Relaxed structures from a DFT study of an O vacancy holding one H in amorphous In-Sn oxide (In:Sn = 9:1)

They can include metastable forms and reference structures, such as a clean host or a free molecule. Learned potentials proposed many of the starting structures, and made any amorphous part.

A periodic cell (HIn54O92Sn6, charge +1), relaxed in r2SCAN:
153
Lattice="12.5471 0 0 0 12.5471 0 0 0 12.5471" pbc="T T T"
In 4.901 4.628 0.196
Sn 10.811 4.977 0.263
O 2.089 11.214 0.399
O 11.641 0.086 0.451
In 3.799 1.633 0.578
O 12.341 3.708 0.92
O 1.639 1.435 1.003
O 7.022 4.827 1.13
O 7.862 1.74 1.229
O 11.858 6.546 1.197
O 9.411 8 1.212
O 9.317 11.206 1.212
In 5.035 11.25 1.296
O 6.462 7.889 1.393
O 3.768 9.495 1.423
Sn 1.566 9.487 1.481
O 12.074 9.737 1.461
In 1.234 5.953 1.606
In 7.949 9.517 1.572
O 4.797 3.124 1.717
O 4.148 5.884 1.739
In 11.995 1.862 1.802
O 9.704 4.928 1.953
In 8.056 6.366 2.122
Sn 11.156 11.482 2.172
O 4.058 0.273 2.268
O 2.021 7.742 2.363
O 6.775 11.159 2.357
In 6.86 3.182 2.467
In 8.213 0.228 2.577
In 4.551 7.833 2.561
In 11.076 8.045 2.561
In 2.059 12.503 2.742
O 10.271 0.736 2.806
O 0.068 0.153 3.137
O 1.669 10.479 3.213
In 3.801 4.571 3.362
O 1.629 5.258 3.519
O 11.929 2.904 3.614
O 8.159 9.204 3.611
O 6.638 1.459 3.734
O 10.816 10.282 3.739
O 2.924 2.683 3.887
In 10.29 4.342 3.878
O 8.261 3.726 4.025
O 10.077 6.732 4.045
O 7.23 6.482 4.15
In 4.566 1.225 4.186
O 12.485 8.098 4.186
O 3.877 6.74 4.349
O 4.973 9.196 4.322
O 5.515 4.051 4.45
In 1.855 7.246 4.515
In 6.752 10.523 4.501
O 8.421 12.179 4.635
In 0.205 10.213 4.726
In 1.12 3.665 4.819
O 2.769 12.447 4.753
In 11.572 1.112 4.877
In 8.557 7.899 5.152
O 5.409 11.888 5.294
Sn 7.202 4.869 5.408
In 7.971 1.609 5.456
O 11.674 4.731 5.492
In 3.699 10.586 5.537
In 9.74 10.862 5.645
O 9.965 2.198 5.656
In 11.45 6.859 5.733
O 1.899 9.472 5.807
O 11.7 11.745 5.881
O 0.616 2.041 6.042
In 4.927 7.507 5.995
O 2.706 4.504 6.11
O 10.38 8.785 6.076
O 7.874 9.965 6.206
O 4.459 1.685 6.263
O 9.003 5.081 6.399
O 0.924 6.833 6.391
In 2.386 0.972 6.54
In 4.601 3.739 6.519
O 6.963 3.163 6.563
O 5.691 5.663 6.753
In 10.604 3.704 7.036
O 7.743 7.439 7.023
O 5.137 9.366 7.079
In 5.468 0.1 7.309
O 7.504 0.694 7.397
O 3.506 11.81 7.395
O 3.322 7.411 7.482
In 1.321 8.504 7.623
In 2.156 5.535 7.822
O 10.906 6.82 7.851
O 9.823 11.079 7.948
In 7.119 9.178 8.043
O 0.96 0.187 8.058
O 2.618 2.366 8.23
In 10.289 8.892 8.175
O 11.102 2.059 8.272
O 0.373 4.446 8.332
In 8.783 6.104 8.286
O 12.189 9.626 8.433
In 11.737 11.822 8.517
In 0.602 2.327 8.557
O 5.064 3.615 8.64
In 6.984 2.817 8.654
In 4.155 8.787 8.91
O 10.211 4.564 9.034
In 8.621 12.503 9.011
In 5.445 5.705 9.243
In 2.383 11.658 9.217
O 5.552 0.915 9.337
O 1.032 6.937 9.256
O 2.133 9.472 9.286
O 7.445 4.892 9.35
Sn 11.837 5.832 9.416
O 6.017 7.862 9.417
O 8.915 8.041 9.494
O 3.373 5.498 9.586
O 8.366 1.956 9.912
In 3.911 2.257 9.856
O 4.186 10.708 9.927
O 10.48 0.247 10.088
In 10.477 2.582 10.227
O 0.456 11.381 10.383
O 11.452 7.495 10.626
In 0.101 9.301 10.589
In 5.788 11.746 10.645
O 2.829 0.562 10.742
O 0.201 2.092 10.734
In 2.325 6.779 10.924
O 7.912 12.027 11.042
O 3.957 8.039 11.059
O 12.085 4.857 11.155
O 10.603 9.848 11.227
H 7.825 9.864 11.293
O 6.219 3.216 11.432
O 5.902 5.933 11.411
In 7.782 4.661 11.534
Sn 9.708 8.048 11.471
O 3.363 3.161 11.712
In 3.327 9.902 11.737
In 0.981 0.253 11.83
In 7.289 1.506 11.846
In 1.187 3.581 11.842
O 9.284 6.123 11.848
In 5.966 7.999 11.754
In 10.023 11.734 11.808
O 9.643 3.477 11.918
O 7.912 9.073 11.856
O 1.5 8.629 12.068
O 5.549 10.156 12.1
O 5.403 0.393 12.388
O 2.108 5.387 12.41

A periodic cell (HIn54O92Sn6, charge +1), relaxed in HSE06:
153
Lattice="12.5471 0 0 0 12.5471 0 0 0 12.5471" pbc="T T T"
In 4.951 4.63 0.224
Sn 10.819 4.956 0.271
O 11.643 0.059 0.438
O 2.094 11.199 0.382
In 3.804 1.644 0.586
O 12.316 3.648 0.893
O 1.66 1.403 1.001
O 7.824 1.711 1.229
O 7.041 4.829 1.164
O 11.87 6.502 1.234
O 9.414 7.987 1.241
O 9.323 11.191 1.206
In 5.049 11.266 1.27
O 6.453 7.893 1.393
O 3.776 9.514 1.421
Sn 1.571 9.498 1.47
O 12.088 9.724 1.471
In 1.264 5.977 1.599
In 7.955 9.506 1.575
O 4.816 3.125 1.712
O 4.143 5.887 1.739
In 11.988 1.837 1.805
O 9.72 4.926 1.963
In 8.073 6.368 2.139
Sn 11.16 11.47 2.157
O 4.061 0.271 2.262
O 6.779 11.161 2.339
O 2.024 7.759 2.353
In 6.88 3.171 2.472
In 8.223 0.219 2.571
In 4.552 7.855 2.554
In 11.088 8.028 2.564
In 2.064 12.496 2.738
O 10.277 0.723 2.769
O 0.07 0.156 3.109
O 1.655 10.488 3.197
In 3.819 4.584 3.36
O 1.637 5.259 3.509
O 11.931 2.902 3.612
O 8.121 9.189 3.603
O 10.809 10.27 3.708
O 6.63 1.478 3.753
O 2.951 2.714 3.882
In 10.304 4.346 3.874
O 8.274 3.737 4.031
O 10.09 6.746 4.065
In 4.562 1.222 4.192
O 7.276 6.483 4.165
O 12.492 8.097 4.181
O 3.863 6.768 4.339
O 4.952 9.215 4.314
O 5.517 4.088 4.463
In 1.842 7.237 4.502
In 6.735 10.526 4.483
O 8.429 12.201 4.615
In 0.193 10.207 4.702
O 2.778 12.461 4.747
In 1.145 3.659 4.808
In 11.579 1.122 4.873
In 8.561 7.928 5.167
O 5.404 11.886 5.304
Sn 7.213 4.873 5.405
In 7.973 1.609 5.463
O 11.653 4.731 5.499
In 3.692 10.593 5.543
In 9.739 10.873 5.622
O 9.966 2.19 5.665
In 11.448 6.863 5.743
O 1.875 9.509 5.816
O 11.688 11.748 5.804
O 0.637 2.035 6.01
In 4.883 7.506 6.003
O 2.716 4.504 6.133
O 10.399 8.805 6.065
O 7.874 9.992 6.157
O 4.448 1.701 6.259
O 8.972 5.093 6.436
O 0.922 6.846 6.377
In 2.377 0.967 6.547
In 4.619 3.755 6.515
O 6.962 3.172 6.56
O 5.729 5.701 6.733
In 10.571 3.72 7.033
O 7.864 7.561 7.104
O 5.107 9.349 7.062
In 5.459 0.125 7.304
O 7.492 0.707 7.395
O 3.502 11.827 7.392
O 3.299 7.418 7.476
In 1.297 8.511 7.612
In 2.153 5.549 7.827
O 10.933 6.828 7.854
O 9.836 11.087 7.934
In 7.075 9.308 8.039
O 0.917 0.169 8.056
O 2.597 2.329 8.238
In 10.237 8.881 8.151
O 11.103 2.115 8.282
In 8.779 6.123 8.316
O 0.41 4.453 8.383
O 12.149 9.589 8.464
In 0.593 2.322 8.574
In 6.981 2.829 8.646
O 5.062 3.616 8.64
In 11.73 11.778 8.581
In 4.144 8.78 8.907
O 10.214 4.594 9.03
In 8.588 12.472 9.005
O 2.131 9.479 9.239
In 2.369 11.65 9.201
O 5.533 0.908 9.338
In 5.454 5.711 9.272
O 1.036 6.943 9.267
O 7.442 4.894 9.364
Sn 11.843 5.838 9.427
O 5.995 7.852 9.402
O 3.39 5.527 9.571
O 8.994 7.981 9.556
In 3.894 2.233 9.848
O 8.348 1.952 9.892
O 4.159 10.698 9.943
O 10.451 0.231 10.078
In 10.449 2.592 10.214
O 0.449 11.354 10.397
In 0.093 9.276 10.597
In 5.81 11.701 10.601
O 2.787 0.553 10.701
O 0.198 2.082 10.735
O 11.494 7.461 10.701
In 2.335 6.774 10.917
O 3.953 8.037 11.067
O 7.912 12.066 11.071
O 12.063 4.836 11.156
H 7.843 9.793 11.272
O 10.606 9.826 11.266
O 5.917 5.936 11.434
O 6.246 3.232 11.473
In 7.8 4.663 11.543
Sn 9.734 8.02 11.488
O 3.353 3.143 11.704
In 5.967 8.002 11.743
In 3.335 9.896 11.742
In 0.987 0.241 11.825
In 7.259 1.493 11.84
In 1.17 3.574 11.833
In 10.019 11.716 11.802
O 9.637 3.476 11.907
O 9.296 6.111 11.896
O 7.924 9.031 11.864
O 1.511 8.635 12.062
O 5.555 10.152 12.089
O 5.369 0.381 12.348
O 2.068 5.386 12.392

A periodic cell (HIn54O92Sn6, charge +1), relaxed in r2SCAN:
153
Lattice="12.5471 0 0 0 12.5471 0 0 0 12.5471" pbc="T T T"
In 4.905 4.647 0.185
Sn 10.814 4.935 0.312
O 11.629 0.066 0.419
O 2.1 11.217 0.391
In 3.796 1.638 0.558
O 12.356 3.677 0.923
O 1.642 1.427 0.979
O 7.84 1.743 1.214
O 7.012 4.856 1.169
O 11.886 6.504 1.232
O 9.314 11.216 1.21
O 9.46 7.975 1.326
In 5.019 11.285 1.261
O 6.418 7.848 1.448
O 3.764 9.509 1.409
Sn 1.586 9.497 1.481
In 7.914 9.511 1.468
O 12.098 9.716 1.469
In 1.29 5.956 1.591
O 4.79 3.137 1.707
O 4.055 5.872 1.704
In 11.996 1.843 1.794
O 9.711 4.9 2.01
Sn 11.163 11.476 2.134
In 8.068 6.387 2.171
O 4.054 0.291 2.262
O 6.769 11.193 2.302
In 6.86 3.179 2.442
O 2.033 7.75 2.368
In 8.232 0.235 2.545
In 4.526 7.833 2.533
In 11.125 8.017 2.598
In 2.06 12.499 2.73
O 10.287 0.754 2.772
O 0.071 0.145 3.119
O 1.678 10.478 3.226
In 3.797 4.559 3.341
O 1.631 5.253 3.519
O 8.123 9.197 3.518
O 11.964 2.897 3.616
O 6.616 1.489 3.73
O 10.823 10.307 3.717
O 2.929 2.688 3.897
In 10.295 4.298 3.918
O 8.233 3.738 4.024
O 10.077 6.745 4.082
In 4.561 1.222 4.194
O 7.245 6.549 4.222
O 12.511 8.091 4.197
O 3.872 6.729 4.325
O 4.918 9.212 4.292
In 6.704 10.527 4.377
O 5.487 4.114 4.489
In 1.852 7.221 4.519
O 8.438 12.251 4.602
In 0.187 10.21 4.731
In 1.136 3.666 4.826
O 2.76 12.467 4.752
In 11.586 1.126 4.868
In 8.588 7.989 5.144
O 5.407 11.889 5.279
In 7.976 1.661 5.428
Sn 7.204 4.893 5.394
O 11.691 4.742 5.503
In 3.674 10.602 5.526
O 9.983 2.277 5.609
In 9.739 10.916 5.59
In 11.446 6.87 5.753
O 1.867 9.508 5.844
O 11.692 11.777 5.873
In 4.878 7.518 5.965
O 10.483 8.866 6.001
O 7.855 9.997 6.033
O 0.619 2.055 6.061
O 2.724 4.526 6.13
O 4.464 1.703 6.27
O 9.005 5.112 6.376
O 0.921 6.835 6.405
In 4.621 3.766 6.524
In 2.387 0.977 6.552
O 6.955 3.206 6.562
O 5.812 5.785 6.782
O 5.083 9.371 7.022
In 10.653 3.717 7.053
In 5.484 0.118 7.301
O 8.188 7.795 7.257
O 7.521 0.745 7.367
O 3.518 11.831 7.392
O 3.32 7.407 7.481
In 1.279 8.51 7.639
In 2.139 5.538 7.844
O 10.899 6.839 7.884
In 7.019 9.583 7.934
O 9.776 11.053 7.915
O 0.938 0.156 8.053
In 10.123 8.855 8.083
O 2.606 2.363 8.239
O 11.086 2.066 8.281
In 8.784 6.037 8.258
O 0.358 4.447 8.361
O 12.08 9.546 8.477
In 11.732 11.737 8.53
In 0.59 2.298 8.564
In 6.979 2.828 8.65
O 5.062 3.643 8.634
In 4.189 8.767 8.906
O 10.207 4.568 9.032
In 8.629 12.541 8.984
In 2.39 11.642 9.208
O 5.579 0.919 9.338
In 5.469 5.746 9.259
O 1.013 6.945 9.291
O 2.15 9.463 9.257
O 7.448 4.897 9.364
O 6.135 7.905 9.37
Sn 11.819 5.847 9.467
O 3.397 5.535 9.577
O 8.97 7.838 9.715
H 8.012 8.05 9.715
In 3.92 2.234 9.845
O 8.39 1.995 9.88
O 4.208 10.704 9.914
O 10.48 0.192 10.06
In 10.487 2.6 10.244
O 0.472 11.329 10.374
In 0.062 9.251 10.606
In 5.871 11.672 10.622
O 2.803 0.561 10.718
O 0.187 2.062 10.73
O 11.422 7.447 10.74
In 2.361 6.807 10.921
O 4.024 8.042 11.028
O 7.918 12.143 11.038
O 12.028 4.774 11.152
O 10.638 9.814 11.32
O 6.225 3.249 11.439
O 5.923 5.956 11.415
In 7.796 4.678 11.564
O 3.364 3.164 11.69
Sn 9.726 8.041 11.715
In 3.349 9.894 11.722
In 0.965 0.223 11.815
In 7.275 1.528 11.822
In 1.177 3.558 11.827
In 6.069 8.04 11.753
In 9.958 11.685 11.78
O 7.95 8.975 11.922
O 9.628 3.436 11.951
O 9.303 6.08 11.975
O 1.534 8.626 12.057
O 5.546 10.165 12.111
O 5.384 0.399 12.341
O 2.066 5.383 12.356

A periodic cell (HIn54O92Sn6, charge +1), relaxed in HSE06:
153
Lattice="12.5471 0 0 0 12.5471 0 0 0 12.5471" pbc="T T T"
In 4.953 4.651 0.219
Sn 10.818 4.933 0.309
O 11.633 0.046 0.412
O 2.108 11.196 0.363
In 3.796 1.654 0.581
O 12.324 3.63 0.893
O 1.661 1.394 0.985
O 7.823 1.714 1.218
O 7.028 4.845 1.189
O 9.317 11.204 1.204
O 11.9 6.473 1.254
O 9.466 7.965 1.334
In 5.024 11.29 1.26
O 3.767 9.518 1.415
O 6.408 7.847 1.453
Sn 1.594 9.506 1.469
In 7.921 9.498 1.481
O 12.113 9.708 1.472
In 1.315 5.976 1.586
O 4.813 3.139 1.709
O 4.061 5.87 1.715
In 11.981 1.827 1.796
O 9.719 4.915 2.004
Sn 11.169 11.466 2.121
In 8.067 6.386 2.167
O 4.054 0.286 2.266
O 6.769 11.183 2.302
In 6.886 3.164 2.45
O 2.033 7.764 2.359
In 8.239 0.215 2.543
In 4.526 7.849 2.538
In 11.139 8.005 2.591
O 10.288 0.733 2.747
In 2.061 12.505 2.739
O 0.07 0.158 3.097
O 1.663 10.495 3.203
In 3.813 4.566 3.345
O 1.637 5.253 3.511
O 8.101 9.184 3.522
O 11.946 2.902 3.614
O 6.612 1.499 3.748
O 10.823 10.293 3.69
O 2.948 2.709 3.89
In 10.305 4.329 3.904
O 8.253 3.737 4.032
O 10.108 6.745 4.097
In 4.561 1.219 4.201
O 7.298 6.526 4.216
O 12.52 8.092 4.191
O 3.861 6.756 4.326
O 4.912 9.224 4.298
In 6.699 10.521 4.384
O 5.488 4.13 4.5
In 1.843 7.212 4.507
O 8.44 12.248 4.591
In 0.186 10.208 4.707
In 1.151 3.659 4.814
O 2.772 12.474 4.751
In 11.587 1.132 4.861
In 8.601 7.989 5.139
O 5.408 11.883 5.294
In 7.973 1.643 5.439
Sn 7.207 4.884 5.393
O 11.673 4.737 5.515
In 3.677 10.607 5.534
O 9.976 2.231 5.64
In 9.749 10.914 5.569
In 11.456 6.871 5.761
O 1.857 9.539 5.846
O 11.688 11.773 5.802
O 0.635 2.046 6.028
In 4.856 7.511 5.981
O 10.487 8.865 5.992
O 7.872 9.996 6.02
O 2.724 4.523 6.149
O 4.45 1.712 6.266
O 8.982 5.098 6.401
O 0.925 6.855 6.399
In 4.624 3.771 6.527
In 2.375 0.968 6.556
O 6.954 3.199 6.563
O 5.814 5.786 6.755
In 10.616 3.711 7.04
O 5.091 9.352 7.024
In 5.466 0.14 7.301
O 8.209 7.806 7.256
O 7.503 0.733 7.369
O 3.511 11.84 7.388
O 3.309 7.422 7.482
In 1.282 8.527 7.632
In 2.142 5.559 7.846
O 10.907 6.847 7.884
In 7.023 9.601 7.918
O 9.8 11.063 7.91
O 0.907 0.148 8.058
In 10.128 8.86 8.064
O 2.594 2.33 8.243
O 11.1 2.11 8.296
In 8.789 6.051 8.261
O 0.403 4.462 8.411
O 12.076 9.536 8.494
In 0.591 2.305 8.582
In 6.973 2.841 8.647
O 5.059 3.642 8.64
In 11.729 11.72 8.587
In 4.197 8.77 8.907
O 10.218 4.59 9.019
In 8.61 12.525 8.979
O 2.164 9.477 9.227
In 2.38 11.636 9.195
O 5.557 0.918 9.34
In 5.473 5.745 9.29
O 1.012 6.964 9.303
O 7.45 4.909 9.365
O 6.115 7.884 9.374
Sn 11.827 5.854 9.467
O 3.408 5.566 9.564
O 8.971 7.857 9.712
H 8.017 8.069 9.707
In 3.9 2.218 9.845
O 8.376 1.994 9.861
O 4.203 10.701 9.917
O 10.452 0.186 10.063
In 10.467 2.614 10.231
O 0.462 11.313 10.387
In 0.048 9.239 10.619
In 5.854 11.678 10.622
O 2.776 0.546 10.685
O 0.189 2.068 10.733
O 11.408 7.446 10.743
In 2.367 6.807 10.916
O 4.019 8.046 11.037
O 7.901 12.155 11.037
O 12.022 4.793 11.157
O 10.629 9.806 11.343
O 5.932 5.958 11.438
O 6.253 3.261 11.466
In 7.809 4.684 11.561
O 3.352 3.145 11.69
Sn 9.716 8.038 11.712
In 3.351 9.893 11.717
In 0.974 0.217 11.814
In 7.258 1.523 11.825
In 1.162 3.567 11.82
In 6.061 8.046 11.755
In 9.95 11.677 11.78
O 9.627 3.452 11.931
O 7.942 8.95 11.945
O 9.306 6.082 11.983
O 1.534 8.625 12.047
O 5.536 10.175 12.11
O 5.363 0.406 12.338
O 2.043 5.389 12.347
